Relaxed structures from a DFT study of W(NtBu)2(NMe2)2 adsorbed on fluorinated monoclinic HfO2(-111), with 18.3 F per nm²

They can include metastable forms and reference structures, such as a clean host or a free molecule. Learned potentials proposed many of the starting structures, and made any amorphous part.

A slab (C12F64H30Hf48N4O64W), relaxed in r2SCAN+rVV10 with the first 64 atoms held:
223
Lattice="14.5298 0 0 -5.9445 12.018 0 0 0 35" pbc="T T F"
F -1.193 2.965 5
F 6.072 2.965 5
F -4.166 8.973 5
F 3.099 8.973 5
F 3.306 3.87 5.549
F 10.571 3.87 5.549
F 0.333 9.879 5.549
F 7.598 9.879 5.549
F 3.606 1.251 5.791
F 10.871 1.251 5.791
F 0.634 7.26 5.791
F 7.899 7.26 5.791
F 1.151 2.076 5.911
F 8.416 2.076 5.911
F -1.821 8.085 5.911
F 5.444 8.085 5.911
F -1.572 5.161 6.112
F 5.693 5.161 6.112
F -4.544 11.17 6.112
F 2.72 11.17 6.112
F 6.297 0.886 6.436
F 13.562 0.886 6.436
F 3.325 6.895 6.436
F 10.59 6.895 6.436
Hf -0.666 3.264 6.786
Hf 6.599 3.264 6.786
O 0.998 4.401 6.83
O 8.263 4.401 6.83
Hf -3.638 9.273 6.786
Hf 3.627 9.273 6.786
O -1.975 10.41 6.83
O 5.29 10.41 6.83
Hf 2.583 2.976 7.045
Hf 9.848 2.976 7.045
Hf -0.39 8.985 7.045
Hf 6.875 8.985 7.045
Hf 4.534 0.224 7.232
Hf 11.798 0.224 7.232
Hf 1.561 6.233 7.232
Hf 8.826 6.233 7.232
F 4.669 2.536 7.5
F 11.934 2.536 7.5
F 1.697 8.545 7.5
F 8.962 8.545 7.5
Hf 0.594 0.057 7.713
Hf 7.859 0.057 7.713
Hf -2.378 6.066 7.713
Hf 4.886 6.066 7.713
F 2.597 0.855 7.872
F 9.862 0.855 7.872
O 3.184 4.897 7.941
O 10.449 4.897 7.941
F -0.375 6.864 7.872
F 6.89 6.864 7.872
O 0.212 10.906 7.941
O 7.477 10.906 7.941
O 0.46 2.122 8.205
O 7.725 2.122 8.205
O -2.512 8.131 8.205
O 4.753 8.131 8.205
O -1.278 4.492 8.454
O 5.987 4.492 8.454
O -4.251 10.501 8.454
O 3.014 10.501 8.454
O 4.777 0.595 9.175
O 12.017 0.562 9.175
O 1.795 6.588 9.162
O 9.05 6.592 9.185
O 2.826 2.839 9.496
O 10.101 2.832 9.484
O -0.151 8.876 9.478
O 7.13 8.853 9.501
O 0.306 0.091 9.821
O 7.583 0.111 9.815
O -2.663 6.118 9.826
O 4.599 6.123 9.818
Hf 2.782 4.91 10.1
Hf 10.033 4.935 10.112
Hf 7.071 10.927 10.104
Hf -0.209 10.965 10.11
O 8.14 4.237 10.231
Hf 0.922 2.13 10.288
Hf 8.18 2.15 10.283
O 0.871 4.239 10.312
Hf -2.057 8.16 10.295
Hf 5.218 8.158 10.31
O -2.104 10.255 10.287
O 5.162 10.259 10.276
O -1.116 2.609 10.488
O 6.201 2.585 10.531
Hf -1.108 4.695 10.522
Hf 6.139 4.683 10.515
O -4.066 8.601 10.54
Hf -4.089 10.699 10.507
Hf 3.174 10.694 10.502
O 3.219 8.604 10.553
Hf 11.563 1.873 10.691
Hf 1.316 7.899 10.682
Hf 8.592 7.857 10.746
Hf 4.298 1.885 10.751
O 2.526 0.655 10.95
O 9.709 0.693 11.012
O 6.723 6.738 10.994
O -0.505 6.753 10.96
O 4.263 3.973 11.327
O 11.458 3.976 11.371
O 1.265 10.016 11.352
O 8.499 9.985 11.394
O 2.276 6.233 11.61
O 5.306 0.236 11.682
O 12.577 0.214 11.67
O 9.612 6.198 11.699
O 0.921 2.111 12.247
O 8.342 2.365 12.357
O -1.928 8.384 12.354
O 5.423 8.43 12.381
O 6.725 4.768 12.547
O -0.971 4.854 12.605
O -3.79 10.732 12.635
O 3.557 10.697 12.645
O 11.14 1.917 12.833
O 0.902 7.927 12.808
O 3.784 1.921 12.911
F 4.436 5.978 12.948
O 8.152 7.886 12.895
Hf 2.049 0.821 13.06
Hf 9.39 0.778 13.09
Hf -0.838 6.819 13.07
Hf 6.406 6.753 13.108
F 1.451 11.957 13.234
F 2.404 4.298 13.253
F 8.64 11.9 13.432
Hf 11.956 3.811 13.519
F -2.859 5.971 13.517
F -0.549 10.359 13.487
Hf 12.651 0.661 13.627
F 9.738 4.344 13.622
Hf 2.4 6.463 13.57
Hf 1.599 9.756 13.607
Hf 8.869 9.771 13.602
F 6.697 10.447 13.637
Hf 5.404 0.641 13.68
Hf 9.694 6.592 13.735
O -1.09 2.462 13.804
O 6.013 2.507 13.863
Hf 4.307 3.825 13.853
O 3.112 8.307 13.92
O -4.119 8.419 13.877
Hf 7.676 3.604 14.002
Hf 4.721 9.534 14.102
Hf -2.523 9.637 14.109
F 7.882 5.94 14.448
F -2.323 11.887 14.372
F 4.933 12.01 14.429
F 0.618 6.106 14.458
F 8.711 1.767 14.705
F 5.656 7.693 14.74
F -1.535 7.806 14.715
F 1.309 1.592 14.833
F 5.8 4.821 14.806
F -4.351 10.613 14.983
F 2.932 10.581 14.956
F 3.394 5.506 15.059
F 11.296 2.932 15.181
F 0.81 9.098 15.213
F 8.101 9.101 15.23
F -1.322 4.452 15.262
F 6.088 0.068 15.381
F 3.794 2.822 15.383
F 13.339 0.77 15.608
F 10.203 6.151 15.552
Hf -0.233 2.764 15.726
F 7.931 3.804 15.882
F 1.255 3.922 15.907
F 5.256 9.874 15.893
F -2.112 9.827 15.954
H -0.442 7.039 16.598
H 10.547 4.227 16.863
H 0.46 0.49 16.997
H 1.786 1.721 17.009
H -2.752 7.553 17.031
H 9.776 2.722 17.389
H 0.361 5.705 17.443
C -0.375 6.505 17.547
C 1.08 1.143 17.614
C 10.043 3.736 17.694
N -0.684 2.926 17.8
H 9.129 4.299 17.894
N -1.692 5.971 17.902
C -2.714 7.011 17.977
H 1.711 0.472 18.199
H 10.836 6.577 18.166
H -0.031 7.214 18.308
C 0.274 2.031 18.571
H 1.851 3.51 18.64
W -1.824 4.225 18.678
H -2.469 7.728 18.771
H 13.291 0.525 18.917
N 10.875 3.736 18.896
C 1.302 2.868 19.332
C -0.537 1.127 19.497
H 2.019 2.21 19.827
H 9.844 2.165 19.825
H 0.13 0.451 20.039
C 10.188 3.181 20.048
H 0.825 3.485 20.087
H 13.435 1.718 20.225
H 9.307 3.788 20.283
N -1.349 4.307 20.35
H -0.257 6.756 20.643
H 10.852 3.154 20.907
H 0.99 5.527 20.902
C 0.103 5.992 21.333
H -2.615 6.386 21.392
C -0.996 4.956 21.593
C -2.251 5.662 22.122
H 0.37 3.391 22.241
H 11.484 4.944 22.325
H 0.388 6.475 22.27
C -0.525 3.901 22.598
H -1.305 3.154 22.759
H -2.014 6.188 23.049
H -0.294 4.374 23.554

A slab (C12F64H30Hf48N4O64W), relaxed in r2SCAN+rVV10 with the first 64 atoms held:
223
Lattice="14.5298 0 0 -5.9445 12.018 0 0 0 35" pbc="T T F"
F -1.193 2.965 5
F 6.072 2.965 5
F -4.166 8.973 5
F 3.099 8.973 5
F 3.306 3.87 5.549
F 10.571 3.87 5.549
F 0.333 9.879 5.549
F 7.598 9.879 5.549
F 3.606 1.251 5.791
F 10.871 1.251 5.791
F 0.634 7.26 5.791
F 7.899 7.26 5.791
F 1.151 2.076 5.911
F 8.416 2.076 5.911
F -1.821 8.085 5.911
F 5.444 8.085 5.911
F -1.572 5.161 6.112
F 5.693 5.161 6.112
F -4.544 11.17 6.112
F 2.72 11.17 6.112
F 6.297 0.886 6.436
F 13.562 0.886 6.436
F 3.325 6.895 6.436
F 10.59 6.895 6.436
Hf -0.666 3.264 6.786
Hf 6.599 3.264 6.786
O 0.998 4.401 6.83
O 8.263 4.401 6.83
Hf -3.638 9.273 6.786
Hf 3.627 9.273 6.786
O -1.975 10.41 6.83
O 5.29 10.41 6.83
Hf 2.583 2.976 7.045
Hf 9.848 2.976 7.045
Hf -0.39 8.985 7.045
Hf 6.875 8.985 7.045
Hf 4.534 0.224 7.232
Hf 11.798 0.224 7.232
Hf 1.561 6.233 7.232
Hf 8.826 6.233 7.232
F 4.669 2.536 7.5
F 11.934 2.536 7.5
F 1.697 8.545 7.5
F 8.962 8.545 7.5
Hf 0.594 0.057 7.713
Hf 7.859 0.057 7.713
Hf -2.378 6.066 7.713
Hf 4.886 6.066 7.713
F 2.597 0.855 7.872
F 9.862 0.855 7.872
O 3.184 4.897 7.941
O 10.449 4.897 7.941
F -0.375 6.864 7.872
F 6.89 6.864 7.872
O 0.212 10.906 7.941
O 7.477 10.906 7.941
O 0.46 2.122 8.205
O 7.725 2.122 8.205
O -2.512 8.131 8.205
O 4.753 8.131 8.205
O -1.278 4.492 8.454
O 5.987 4.492 8.454
O -4.251 10.501 8.454
O 3.014 10.501 8.454
O 4.783 0.612 9.132
O 12.025 0.574 9.175
O 1.795 6.597 9.171
O 9.04 6.589 9.192
O 10.097 2.845 9.5
O 2.822 2.865 9.508
O -0.145 8.825 9.521
O 7.141 8.825 9.533
O 0.307 0.102 9.818
O 7.597 0.121 9.815
O -2.663 6.113 9.817
O 4.613 6.129 9.809
Hf 2.758 4.934 10.097
Hf 10.04 4.945 10.115
Hf 7.09 10.913 10.09
Hf -0.225 10.992 10.149
O 0.85 4.254 10.247
O -2.126 10.23 10.194
O 5.177 10.241 10.24
Hf 8.194 2.135 10.308
Hf 0.94 2.156 10.295
O 8.147 4.247 10.29
Hf 5.214 8.147 10.313
Hf -2.049 8.158 10.281
Hf -1.123 4.679 10.501
Hf 6.164 4.697 10.469
O -4.056 8.594 10.547
O 3.221 8.591 10.544
Hf -4.08 10.696 10.518
Hf 3.182 10.701 10.489
O -1.084 2.583 10.569
O 6.222 2.611 10.567
Hf 11.549 1.871 10.718
Hf 1.319 7.892 10.72
Hf 4.374 1.803 10.755
Hf 8.602 7.878 10.785
O 2.434 0.73 10.964
O 9.716 0.715 11.022
O -0.533 6.696 11.008
O 6.742 6.676 11.068
O 4.272 4.046 11.333
O 1.297 10.005 11.344
O 11.493 3.99 11.376
O 8.557 9.984 11.397
O 5.168 0.18 11.565
O 12.555 0.193 11.626
O 2.234 6.202 11.666
O 9.598 6.218 11.698
O -1.906 8.364 12.346
O 8.405 2.392 12.388
O 1.149 2.452 12.357
O 5.375 8.358 12.369
O 6.505 4.612 12.64
O -0.748 4.688 12.628
O 3.673 10.725 12.556
O -3.521 10.797 12.615
O 3.872 2.052 12.846
F 0.241 0.008 12.947
O 11.18 1.886 12.88
O 8.131 7.909 12.945
O 0.86 7.969 12.878
F 7.421 0.032 13.03
Hf 2.288 0.843 13.041
F 4.365 6.065 12.976
Hf 9.381 0.714 13.141
Hf -0.832 6.802 13.076
Hf 6.392 6.761 13.16
F -2.829 5.957 13.275
Hf 4.606 3.881 13.43
F 6.715 10.29 13.355
Hf 12.8 0.562 13.546
F 9.775 4.37 13.545
F -0.558 10.345 13.469
Hf 11.887 3.766 13.615
F 2.53 4.411 13.573
Hf 2.457 6.722 13.645
Hf 1.506 9.991 13.568
Hf 9.742 6.674 13.698
Hf 8.825 9.886 13.759
O -1.095 2.373 13.935
O -4.127 8.518 13.858
O 3.076 8.576 13.87
Hf 7.821 3.571 14.002
Hf 4.755 9.623 14.021
Hf -2.442 9.656 14.016
Hf 0.511 3.599 14.061
O 6.104 2.519 14.175
F 7.938 5.819 14.342
F 0.679 5.921 14.345
F 5.094 11.926 14.377
F 3.698 0.147 14.567
F 1.471 1.72 14.689
F -1.509 7.8 14.711
F 5.724 7.817 14.734
F 8.8 1.802 14.757
F 5.56 5.084 14.808
F 2.882 11.03 14.756
F -4.279 10.76 14.921
F -1.315 4.625 14.953
F 7.786 11.588 15.028
F 3.867 2.972 15.222
F 0.913 9.242 15.227
F 11.131 3.112 15.252
F 8.157 8.98 15.293
Hf 5.139 1.312 15.359
F 10.317 6.128 15.444
F 3.129 6.196 15.361
F 0.52 11.987 15.568
F 1.041 3.836 15.875
F 7.865 3.781 15.912
F 4.99 9.88 15.893
F -1.974 10.018 15.85
H 9.739 0.406 16.733
H 4.423 3.876 17.162
H -0.262 8.946 17.246
H 2.642 11.183 17.249
H 2.936 2.013 17.255
H 3.563 0.325 17.354
N 5.064 1.853 17.442
H 6.159 3.676 17.461
C 9.174 0.015 17.582
H 9.554 2.66 17.554
C 3.678 1.356 17.72
C 5.165 3.32 17.735
N 8.315 1.067 18.117
H 1.286 8.823 18.085
C 0.203 8.792 18.217
H 3.948 11.709 18.343
H -2.244 9.984 18.367
C 9.082 2.264 18.457
H -0.075 7.804 18.59
W 6.487 0.847 18.697
N 0.145 11.161 18.703
H 3.491 1.322 18.796
H 5.002 3.481 18.801
H 8.435 3.036 18.871
H 9.862 2.019 19.188
C -0.252 9.865 19.208
C -1.778 9.842 19.343
H -2.102 8.877 19.736
H -2.115 10.627 20.025
N 6.266 1.625 20.26
H 1.497 9.707 20.477
C 0.411 9.648 20.57
H 0.148 8.661 20.958
H 5.15 3.826 21.32
H 0.08 10.403 21.285
H 3.896 1.647 21.541
H 6.908 3.867 21.535
C 6.049 1.877 21.66
H 4.76 0.154 21.94
C 5.985 3.394 21.875
C 4.733 1.232 22.106
H 8.163 1.739 22.115
H 7.286 0.21 22.288
C 7.226 1.288 22.446
H 5.845 3.622 22.934
H 4.555 1.417 23.167
H 7.103 1.481 23.514

A slab (C12F64H30Hf48N4O64W), relaxed in r2SCAN+rVV10 with the first 64 atoms held:
223
Lattice="14.5298 0 0 -5.9445 12.018 0 0 0 35" pbc="T T F"
F -1.193 2.965 5
F 6.072 2.965 5
F -4.166 8.973 5
F 3.099 8.973 5
F 3.306 3.87 5.549
F 10.571 3.87 5.549
F 0.333 9.879 5.549
F 7.598 9.879 5.549
F 3.606 1.251 5.791
F 10.871 1.251 5.791
F 0.634 7.26 5.791
F 7.899 7.26 5.791
F 1.151 2.076 5.911
F 8.416 2.076 5.911
F -1.821 8.085 5.911
F 5.444 8.085 5.911
F -1.572 5.161 6.112
F 5.693 5.161 6.112
F -4.544 11.17 6.112
F 2.72 11.17 6.112
F 6.297 0.886 6.436
F 13.562 0.886 6.436
F 3.325 6.895 6.436
F 10.59 6.895 6.436
Hf -0.666 3.264 6.786
Hf 6.599 3.264 6.786
O 0.998 4.401 6.83
O 8.263 4.401 6.83
Hf -3.638 9.273 6.786
Hf 3.627 9.273 6.786
O -1.975 10.41 6.83
O 5.29 10.41 6.83
Hf 2.583 2.976 7.045
Hf 9.848 2.976 7.045
Hf -0.39 8.985 7.045
Hf 6.875 8.985 7.045
Hf 4.534 0.224 7.232
Hf 11.798 0.224 7.232
Hf 1.561 6.233 7.232
Hf 8.826 6.233 7.232
F 4.669 2.536 7.5
F 11.934 2.536 7.5
F 1.697 8.545 7.5
F 8.962 8.545 7.5
Hf 0.594 0.057 7.713
Hf 7.859 0.057 7.713
Hf -2.378 6.066 7.713
Hf 4.886 6.066 7.713
F 2.597 0.855 7.872
F 9.862 0.855 7.872
O 3.184 4.897 7.941
O 10.449 4.897 7.941
F -0.375 6.864 7.872
F 6.89 6.864 7.872
O 0.212 10.906 7.941
O 7.477 10.906 7.941
O 0.46 2.122 8.205
O 7.725 2.122 8.205
O -2.512 8.131 8.205
O 4.753 8.131 8.205
O -1.278 4.492 8.454
O 5.987 4.492 8.454
O -4.251 10.501 8.454
O 3.014 10.501 8.454
O 4.76 0.58 9.201
O 12.032 0.589 9.171
O 1.795 6.582 9.168
O 9.052 6.588 9.165
O 2.844 2.831 9.541
O 10.096 2.842 9.477
O -0.143 8.874 9.521
O 7.116 8.853 9.476
O 0.318 0.11 9.819
O 7.573 0.113 9.824
O -2.676 6.117 9.808
O 4.606 6.113 9.823
Hf 2.766 4.938 10.133
Hf 10.047 4.914 10.079
Hf 7.059 10.954 10.109
O 8.134 4.242 10.249
Hf -0.214 10.973 10.176
Hf 8.187 2.148 10.286
Hf 0.939 2.15 10.296
O 0.867 4.243 10.255
Hf -2.047 8.156 10.278
Hf 5.22 8.158 10.292
O -2.116 10.253 10.276
O 5.165 10.263 10.269
O -1.065 2.587 10.531
O 6.187 2.584 10.539
Hf -1.124 4.682 10.503
Hf 6.146 4.676 10.489
O -4.067 8.589 10.522
O 3.234 8.611 10.513
Hf -4.103 10.682 10.499
Hf 3.178 10.706 10.499
Hf 11.583 1.891 10.725
Hf 1.352 7.885 10.704
Hf 8.575 7.889 10.695
Hf 4.328 1.833 10.801
O -0.535 6.709 10.948
O 2.451 0.681 11.019
O 9.725 0.724 10.972
O 6.753 6.692 10.981
O 11.506 3.981 11.333
O 8.51 9.991 11.348
O 4.248 3.976 11.385
O 1.312 10.013 11.367
O 9.557 6.215 11.622
O 12.554 0.226 11.665
O 2.312 6.234 11.663
O 5.244 0.2 11.762
O 8.334 2.379 12.338
O -1.928 8.365 12.33
O 5.516 8.419 12.322
O 1.1 2.37 12.351
O -0.692 4.722 12.592
O 6.555 4.699 12.598
O -3.753 10.649 12.607
O 3.562 10.783 12.624
O 0.851 7.939 12.757
O 11.134 1.941 12.86
F -2.809 5.983 12.93
O 8.198 7.906 12.853
Hf 9.428 0.814 13.049
O 3.85 1.913 12.972
Hf -0.81 6.778 13.034
F 7.414 0.003 13.074
Hf 2.153 0.77 13.075
Hf 6.454 6.783 13.076
F 4.433 5.97 13.174
F -5.805 11.967 13.162
F 9.647 4.282 13.317
F 2.409 4.424 13.434
F -0.519 10.213 13.385
O 3.259 8.457 13.515
F 6.754 10.39 13.46
Hf 4.571 3.809 13.573
Hf 9.782 6.56 13.56
Hf 1.65 9.795 13.596
Hf 8.873 9.797 13.62
Hf 12.717 0.646 13.669
Hf 11.77 3.862 13.729
Hf 2.44 6.704 13.718
O 6.101 2.384 13.907
O -1.172 2.486 13.886
Hf 5.556 0.505 13.975
Hf 0.483 3.622 14.049
Hf 7.724 3.584 14.043
O -4.125 8.37 13.963
Hf -2.494 9.551 14.006
Hf 4.828 9.606 14.059
F -2.272 11.775 14.221
F 0.633 5.923 14.364
F 8.001 5.929 14.361
F 4.961 11.946 14.37
F 1.419 1.735 14.688
F 8.612 1.674 14.697
F -1.557 7.705 14.676
F 5.703 7.714 14.686
F -1.387 4.736 14.921
F 5.957 4.669 14.892
F -4.312 10.652 14.937
F 10.714 5.558 15.019
F 1.306 8.388 15.009
F 3.07 10.425 14.977
F 0.764 11.127 15.075
F 11.064 2.914 15.224
F 3.709 3.416 15.216
F 8.1 9.09 15.206
F 13.423 0.014 15.337
F 3.192 6.18 15.391
F 8.332 3.879 15.816
F -1.815 9.91 15.78
F 0.88 3.847 15.88
F 5.362 9.829 15.86
H 3.179 1.564 16.12
N 5.178 0.788 16.236
H 6.874 2.069 16.484
H 5.297 2.917 16.478
H -2.655 11.877 16.623
C 3.752 0.839 16.69
H 9.997 1.122 16.768
C 5.83 2.021 16.783
H -0.371 7.62 17.156
H 2.049 7.838 17.205
H 2.768 9.454 17.34
H 4.464 11.506 17.331
C 10.169 0.503 17.649
N 0.677 9.388 17.591
W 0.289 11.293 17.561
H 3.73 1.15 17.734
C 2.001 8.793 17.735
N 1.886 11.957 17.816
H 5.817 1.99 17.877
C -0.356 8.414 17.912
H -1.341 8.875 17.939
H 8.473 2.589 18.057
H 11.029 0.91 18.186
C 8.932 0.52 18.552
H 2.211 8.595 18.795
C 8.599 1.963 18.942
H -0.153 7.951 18.888
N -0.707 11.496 18.986
H 7.688 2.004 19.54
H 9.419 2.379 19.532
H 3.485 10.669 19.534
H 2.84 0.467 19.767
H -3.103 10.715 19.777
C 3.237 11.695 19.806
C -2.733 11.603 20.291
C -1.2 11.596 20.331
H 10.013 0.095 20.378
H 4.953 1.737 20.403
H 2.348 11.682 20.439
H -1.112 9.458 20.684
C 5.257 0.864 20.986
H 6.345 0.853 21.051
H 0.379 10.318 21.095
C -0.71 10.374 21.119
H -3.135 11.614 21.306
H 4.851 0.967 21.994
H -1.036 10.439 22.16

A slab (C12F64H30Hf48N4O64W), relaxed in r2SCAN+rVV10 with the first 64 atoms held:
223
Lattice="14.5298 0 0 -5.9445 12.018 0 0 0 35" pbc="T T F"
F -1.193 2.965 5
F 6.072 2.965 5
F -4.166 8.973 5
F 3.099 8.973 5
F 3.306 3.87 5.549
F 10.571 3.87 5.549
F 0.333 9.879 5.549
F 7.598 9.879 5.549
F 3.606 1.251 5.791
F 10.871 1.251 5.791
F 0.634 7.26 5.791
F 7.899 7.26 5.791
F 1.151 2.076 5.911
F 8.416 2.076 5.911
F -1.821 8.085 5.911
F 5.444 8.085 5.911
F -1.572 5.161 6.112
F 5.693 5.161 6.112
F -4.544 11.17 6.112
F 2.72 11.17 6.112
F 6.297 0.886 6.436
F 13.562 0.886 6.436
F 3.325 6.895 6.436
F 10.59 6.895 6.436
Hf -0.666 3.264 6.786
Hf 6.599 3.264 6.786
O 0.998 4.401 6.83
O 8.263 4.401 6.83
Hf -3.638 9.273 6.786
Hf 3.627 9.273 6.786
O -1.975 10.41 6.83
O 5.29 10.41 6.83
Hf 2.583 2.976 7.045
Hf 9.848 2.976 7.045
Hf -0.39 8.985 7.045
Hf 6.875 8.985 7.045
Hf 4.534 0.224 7.232
Hf 11.798 0.224 7.232
Hf 1.561 6.233 7.232
Hf 8.826 6.233 7.232
F 4.669 2.536 7.5
F 11.934 2.536 7.5
F 1.697 8.545 7.5
F 8.962 8.545 7.5
Hf 0.594 0.057 7.713
Hf 7.859 0.057 7.713
Hf -2.378 6.066 7.713
Hf 4.886 6.066 7.713
F 2.597 0.855 7.872
F 9.862 0.855 7.872
O 3.184 4.897 7.941
O 10.449 4.897 7.941
F -0.375 6.864 7.872
F 6.89 6.864 7.872
O 0.212 10.906 7.941
O 7.477 10.906 7.941
O 0.46 2.122 8.205
O 7.725 2.122 8.205
O -2.512 8.131 8.205
O 4.753 8.131 8.205
O -1.278 4.492 8.454
O 5.987 4.492 8.454
O -4.251 10.501 8.454
O 3.014 10.501 8.454
O 4.782 0.613 9.134
O 12.028 0.575 9.175
O 1.796 6.595 9.174
O 9.04 6.59 9.189
O 10.095 2.846 9.494
O 2.824 2.865 9.511
O -0.142 8.826 9.524
O 7.142 8.827 9.533
O 0.311 0.104 9.818
O 7.596 0.12 9.815
O -2.666 6.114 9.815
O 4.61 6.126 9.81
Hf 2.759 4.934 10.102
Hf 10.037 4.944 10.111
Hf 7.09 10.916 10.09
O 0.85 4.253 10.246
O -2.124 10.231 10.192
O 5.178 10.242 10.238
Hf -0.222 10.993 10.152
Hf 8.195 2.133 10.304
Hf 0.943 2.156 10.297
O 8.144 4.247 10.29
Hf 5.213 8.148 10.31
Hf -2.048 8.158 10.277
Hf -1.123 4.678 10.495
Hf 6.158 4.692 10.47
O -4.056 8.6 10.545
O 3.222 8.591 10.544
Hf -4.074 10.703 10.518
Hf 3.182 10.702 10.494
O -1.081 2.582 10.572
O 6.221 2.609 10.57
Hf 11.549 1.872 10.715
Hf 1.32 7.893 10.725
Hf 4.372 1.802 10.763
Hf 8.603 7.881 10.777
O 2.435 0.737 10.979
O 9.717 0.716 11.017
O -0.532 6.693 11.002
O 6.739 6.672 11.065
O 4.268 4.043 11.349
O 11.491 3.989 11.367
O 1.301 10.004 11.352
O 8.56 9.991 11.399
O 5.167 0.18 11.567
O 12.557 0.196 11.626
O 2.236 6.197 11.675
O 9.59 6.22 11.688
O -1.913 8.353 12.338
O 8.422 2.4 12.381
O 1.161 2.459 12.363
O 5.371 8.36 12.366
O 6.493 4.606 12.648
O -0.745 4.685 12.618
O 3.692 10.735 12.559
O -3.503 10.81 12.613
O 11.181 1.888 12.873
O 3.88 2.05 12.869
O 8.124 7.916 12.932
O 0.854 7.968 12.872
F 0.243 0.015 12.952
F 7.438 0.036 12.985
F 4.364 6.06 13
Hf 9.389 0.712 13.144
Hf 2.296 0.847 13.067
Hf -0.833 6.796 13.071
Hf 6.388 6.765 13.15
F -2.837 5.959 13.241
F -0.576 10.326 13.44
F 6.711 10.299 13.355
Hf 12.796 0.571 13.547
Hf 4.604 3.871 13.457
F 9.773 4.38 13.526
Hf 11.877 3.774 13.609
F 2.545 4.405 13.613
Hf 1.483 10.006 13.588
Hf 2.457 6.736 13.652
Hf 9.737 6.674 13.685
Hf 8.812 9.883 13.736
O -4.14 8.52 13.832
O -1.101 2.385 13.938
O 3.065 8.593 13.86
Hf 0.503 3.609 14.037
Hf 7.827 3.57 13.977
Hf -2.449 9.641 13.995
Hf 4.753 9.625 14.02
O 6.116 2.513 14.212
F 7.932 5.835 14.323
F 0.68 5.918 14.333
F 5.093 11.934 14.383
F 3.661 0.194 14.655
F 1.451 1.739 14.697
F -1.526 7.78 14.702
F 5.718 7.811 14.728
F 8.762 1.782 14.754
F 5.56 5.064 14.832
F 2.867 11.04 14.767
F -1.341 4.661 14.933
F -4.295 10.756 14.895
F 7.779 11.607 15.036
F 11.118 3.113 15.234
F 0.895 9.177 15.214
F 3.892 2.942 15.306
F 8.149 8.989 15.282
Hf 5.17 1.313 15.418
F 10.334 6.14 15.426
F 3.117 6.226 15.376
F 0.43 11.853 15.379
F -2.007 9.978 15.836
F 0.991 3.866 15.866
F 7.995 3.85 15.869
F 5.002 9.879 15.886
H 1.128 0.383 16.747
H 6.067 3.919 16.961
H 7.767 2.077 17.175
H -0.065 9.351 17.234
H -3.66 11.174 17.301
N 5.659 1.873 17.462
C 1.683 0.007 17.608
H 7.225 0.431 17.616
H 1.284 2.669 17.593
H 4.432 3.624 17.578
C 5.481 3.351 17.684
C 7.078 1.494 17.789
H -2.427 8.957 18.009
N 2.53 1.07 18.147
C 0.261 9.356 18.27
H 1.155 9.978 18.355
H -4.986 11.711 18.367
C 1.743 2.256 18.493
H 0.527 8.337 18.558
H 5.822 3.594 18.691
N -1.209 11.205 18.745
W 4.338 0.89 18.802
H 7.269 1.722 18.841
H 2.373 3.022 18.944
C -2.097 8.988 19.046
H 0.956 1.981 19.204
C -0.854 9.874 19.18
H -1.862 7.972 19.366
H -2.909 9.372 19.669
N 4.53 1.669 20.372
C -0.383 9.927 20.634
H 0.499 10.562 20.724
H -0.125 8.923 20.977
H 5.393 4.005 21.345
H -1.169 10.326 21.278
H 3.635 3.89 21.521
H 6.84 1.948 21.709
C 4.674 2 21.765
C 4.589 3.524 21.905
H 6.092 0.417 22.19
H 2.568 1.686 22.166
C 6.026 1.501 22.282
H 3.576 0.255 22.434
C 3.531 1.339 22.543
H 4.678 3.815 22.953
H 6.155 1.771 23.332
H 3.602 1.587 23.604
